Relaxed structures: amorphous Zr81Sc19 oxide

A learned potential made each cell by melting and quenching, and DFT then relaxed it at 0 K.

A cell of the glass, with its volume free (O63Sc6Zr27), relaxed in r2SCAN+rVV10:
96
Lattice="10.4898 0 0 0 10.4898 0 0 0 10.4898" pbc="T T T"
O 5.741 2.713 0.031
Zr 6.831 0.935 0.131
Zr 0.556 8.026 0.314
Zr 10.088 4.632 0.361
Zr 6.132 4.701 0.543
O 6.372 9.357 0.453
O 8.815 0.837 0.575
O 4.517 6.093 0.647
Zr 2.33 0.771 0.684
Zr 4.701 8.307 0.716
O 8.11 4.126 0.809
O 2.44 7.368 0.812
O 9.132 8.722 0.919
O 7.124 6.742 1.014
O 3.917 10.188 1.312
O 10.135 6.412 1.598
O 2.026 4.602 1.897
O 6.402 1.199 2.148
O 0.865 1.304 2.056
O 3.191 2.144 2.092
O 1.012 9.099 2.141
Zr 9.839 10.416 2.202
O 10.161 3.832 2.401
Zr 3.239 6.078 2.381
O 6.009 4.231 2.499
Zr 8.24 7.549 2.534
Zr 8.05 3.475 2.812
O 4.429 7.883 2.751
Zr 4.55 0.909 2.933
Zr 1.519 2.948 3.013
O 8.073 9.552 2.99
O 9 1.626 3.209
Sc 0.006 5.686 3.469
O 1.754 6.815 3.622
O 8.401 5.226 3.733
O 6.787 7.38 3.998
O 3.087 10.235 4.034
O 3.951 5.216 4.075
Zr 1.598 8.851 4.11
Zr 7.545 0.632 4.185
O 9.502 7.364 4.233
O 10.379 9.903 4.305
O 5.66 10.278 4.32
O 6.925 2.633 4.364
O 4.178 2.181 4.614
O 1.177 4.445 4.623
Zr 5.112 8.398 4.71
O 1.363 1.961 4.947
Zr 5.347 3.849 4.85
O 3.284 7.775 5.363
Zr 8.001 6.576 5.502
Zr 2.612 5.726 5.7
O 7.944 10.098 5.846
Zr 2.947 0.942 5.884
Zr 0.221 3.188 6.138
O 6.77 5.027 6.131
Sc 9.812 9.343 6.24
O 9.389 5.014 6.332
O 1.097 7.16 6.34
O 1.518 9.843 6.271
O 8.881 2.364 6.368
O 4.262 4.578 6.424
O 5.994 7.633 6.445
O 4.13 9.833 6.775
O 6.288 2.472 6.987
O 8.987 7.531 7.029
O 1.431 4.626 7.181
O 3.308 2.251 7.331
Zr 2.574 8.471 7.379
Sc 7.609 0.77 7.47
Zr 7.927 3.8 7.514
Sc 5.412 5.914 7.551
O 3.465 6.623 7.613
O 9.636 0.025 7.809
O 0.698 2.159 7.813
Zr 10.437 6.193 7.872
Sc 5.494 9.146 8.178
Zr 4.959 2.668 8.541
O 7.474 9.509 8.62
O 5.683 0.698 8.812
O 6.379 4.514 8.772
O 9.392 4.491 8.81
Zr 1.976 3.383 8.886
O 1.301 7.754 8.851
O 8.115 2.024 8.981
O 6.017 7.273 9.098
O 3.765 4.399 9.162
Zr 10.014 1.199 9.344
O 3.815 8.653 9.309
Sc 2.997 6.28 9.595
O 9.526 6.91 9.639
O 1.231 5.289 9.674
O 3.092 1.853 9.759
Zr 7.782 7.97 9.849
O 0.564 2.8 10.339
O 0.763 10.211 10.251

A cell of the glass, with its volume free (O68Sc8Zr28), relaxed in r2SCAN+rVV10:
104
Lattice="10.8153 0 0 0 10.8153 0 0 0 10.8153" pbc="T T T"
O 6.164 0.958 0.012
O 8.352 2.339 0.084
O 5.904 8.98 0.121
O 2.866 2.415 0.171
O 3.368 10.331 0.209
O 9.006 10.35 0.195
O 10.384 4.479 0.337
O 1.899 7.309 0.332
O 9.636 7.685 0.258
Zr 1.598 0.58 0.523
Zr 7.889 8.843 0.754
O 4.676 6.596 0.943
Sc 6.503 2.852 1.005
O 10.713 1.682 1.215
O 2.622 4.835 1.199
Zr 5.01 10.529 1.188
Zr 9.14 5.812 1.271
Zr 8.795 0.955 1.509
O 5.066 4.187 1.627
O 7.415 7.044 1.621
Zr 0.375 8.453 1.582
O 7.615 4.457 1.748
O 4.97 1.622 2.102
Zr 3.326 3.031 2.137
O 0.265 6.309 2.133
Zr 2.955 6.661 2.139
O 7.205 10.145 2.259
O 0.794 10.315 2.346
O 2.481 1.123 2.428
Zr 6.059 5.892 2.423
O 9.385 8.616 2.582
O 7.332 1.97 2.67
O 2.122 8.311 2.979
O 4.551 10.139 3.242
Sc 0.407 1.594 3.258
O 10.056 3.224 3.342
O 4.721 7.131 3.395
O 9.43 0.492 3.55
O 1.746 3.299 3.482
O 9.038 5.605 3.495
Sc 8.155 3.599 3.632
Zr 2.435 10.219 3.775
Zr 0.276 4.95 3.882
O 2.178 5.85 3.921
Zr 5.699 1.164 4.015
Zr 8.425 9.619 3.998
O 4.353 3.164 4.09
O 6.595 4.947 4.241
O 7.267 7.771 4.571
O 1.614 0.953 4.869
Zr 5.19 8.422 4.953
O 7.077 2.355 5.106
O 6.597 10.311 5.098
O 1.031 9.208 5.189
Sc 1.785 7.296 5.274
Zr 2.567 2.851 5.399
Zr 8.23 6.132 5.374
O 10.616 6.377 5.393
O 3.684 9.753 5.554
O 8.915 4.149 5.673
O 4.561 1.501 5.778
Zr 5.654 3.826 5.753
O 3.834 7.132 5.828
O 0.944 4.031 5.858
O 9.052 9.535 5.999
O 10.135 1.244 6.603
O 3.807 4.205 6.59
Zr 8.582 2.405 6.727
O 6.49 5.527 6.653
Zr 0.242 10.275 6.694
O 5.929 8.315 6.943
O 1.795 6.364 7.111
Zr 7.376 9.771 7.123
Zr 3.673 0.229 7.176
O 2.241 1.807 7.154
Zr 0.042 5.236 7.286
O 8.91 6.209 7.422
O 6.564 3.13 7.499
Zr 3.768 6.073 7.519
O 7.667 0.808 7.836
O 2.003 10.02 7.853
O 10.552 8.902 8.135
O 5.39 10.387 8.26
O 8.993 3.57 8.355
Zr 7.263 4.921 8.549
O 4.194 1.762 8.64
O 3.499 7.886 8.725
O 0.727 4.004 8.83
O 7.619 8.664 8.93
Zr 6.114 1.634 8.966
Zr 2.38 2.745 8.975
O 5.465 6.201 8.979
Sc 9.289 7.451 9.031
O 0.345 6.59 9.091
Zr 5.451 8.338 9.067
Zr 1.511 8.421 9.187
O 3.051 4.846 9.255
O 0.88 1.503 9.608
O 6.054 3.683 9.925
O 8.201 5.877 10.015
Sc 10.108 2.834 10.054
Sc 1.252 5.385 10.512
Sc 4.541 5.02 10.571
O 0.826 9.585 10.662

A cell of the glass, with its volume free (O63Sc6Zr27), relaxed in r2SCAN+rVV10:
96
Lattice="10.6315 0 0 0 10.6315 0 0 0 10.6315" pbc="T T T"
Zr 2.689 0.139 0.051
Zr 2.588 7.314 0.092
O 6.144 1.629 0.264
Zr 9.171 7.659 0.382
O 1.592 4.381 0.566
O 1.166 1.302 0.84
O 10.192 9.53 1.03
O 4.606 10.328 1.018
O 7.985 3.857 1.087
O 7.741 9.078 1.144
Zr 6.207 4.877 1.303
O 2.303 9.149 1.296
O 9.097 1.535 1.354
O 7.309 6.561 1.44
O 4.175 7.22 1.502
O 4.275 4.403 1.551
Sc 1.75 3.002 1.938
Sc 5.237 1.405 2.102
O 1.679 6.704 2.114
O 9.747 7.29 2.41
Zr 8.832 10.476 2.4
O 10.54 3.617 2.623
Zr 0.847 8.652 2.642
Sc 4.145 9.014 2.619
O 6.873 0.412 2.723
O 3.161 1.737 2.71
Zr 8.652 3.043 2.838
Zr 3.509 5.787 2.854
O 6.371 3.118 3.04
Zr 7.697 7.443 3.191
O 2.087 4.528 3.544
Zr 0.283 5.525 3.492
O 10.618 10.28 3.536
O 5.866 8.338 3.619
O 8.722 5.133 3.747
O 5.403 5.464 3.801
O 4.727 0.066 3.888
O 2.402 9.522 3.856
O 8.322 9.271 4.048
O 8.878 1.44 4.065
O 3.533 7.266 4.398
O 0.747 7.396 4.446
Zr 2.986 0.961 4.527
Zr 6.583 10.308 4.691
Zr 5.545 3.582 4.884
O 7.386 6.913 5.08
O 3.986 2.477 5.329
Zr 9.971 0.214 5.384
Zr 5.327 7.025 5.447
O 10.552 4.631 5.505
O 1.191 1.455 5.645
O 6.536 1.446 5.743
Zr 2.121 8.336 5.666
Zr 8.57 5.435 5.869
O 7.041 4.116 6.107
O 4.59 5.185 6.282
O 5.931 8.978 6.281
O 3.236 10.171 6.37
O 0.643 9.685 6.461
O 8.272 10.105 6.486
O 9.53 1.767 6.823
O 9.303 7.135 6.783
O 3.862 7.657 6.934
Zr 0.144 3.362 7.134
O 1.413 7.125 7.179
O 6.665 6.53 7.375
Zr 1.798 0.494 7.511
Zr 7.639 1.261 7.482
Sc 2.985 5.885 7.459
Zr 7.69 8.286 7.505
O 9.219 4.684 7.765
Sc 5.957 4.752 7.906
Zr 4.578 9.374 8.006
O 1.692 2.435 8.113
O 1.2 4.86 8.191
O 5.917 0.444 8.333
Zr 10.456 6.576 8.387
O 6.964 2.932 8.486
O 4.266 3.708 8.452
O 3.547 0.526 8.74
O 6.254 8.731 9.036
O 8.996 8.151 9.059
Zr 5.043 2.031 9.291
O 1.004 10.546 9.278
O 8.334 0.313 9.363
O 9.928 2.686 9.392
O 3.255 5.883 9.42
O 3.301 8.797 9.522
Zr 2.461 3.849 9.591
Zr 8.441 4.032 9.762
O 6.435 4.911 9.944
O 9.326 5.765 10.118
O 0.63 7.388 10.156
Zr 10.124 0.869 10.298
Sc 6.703 10.203 10.413
O 3.417 2.217 10.576
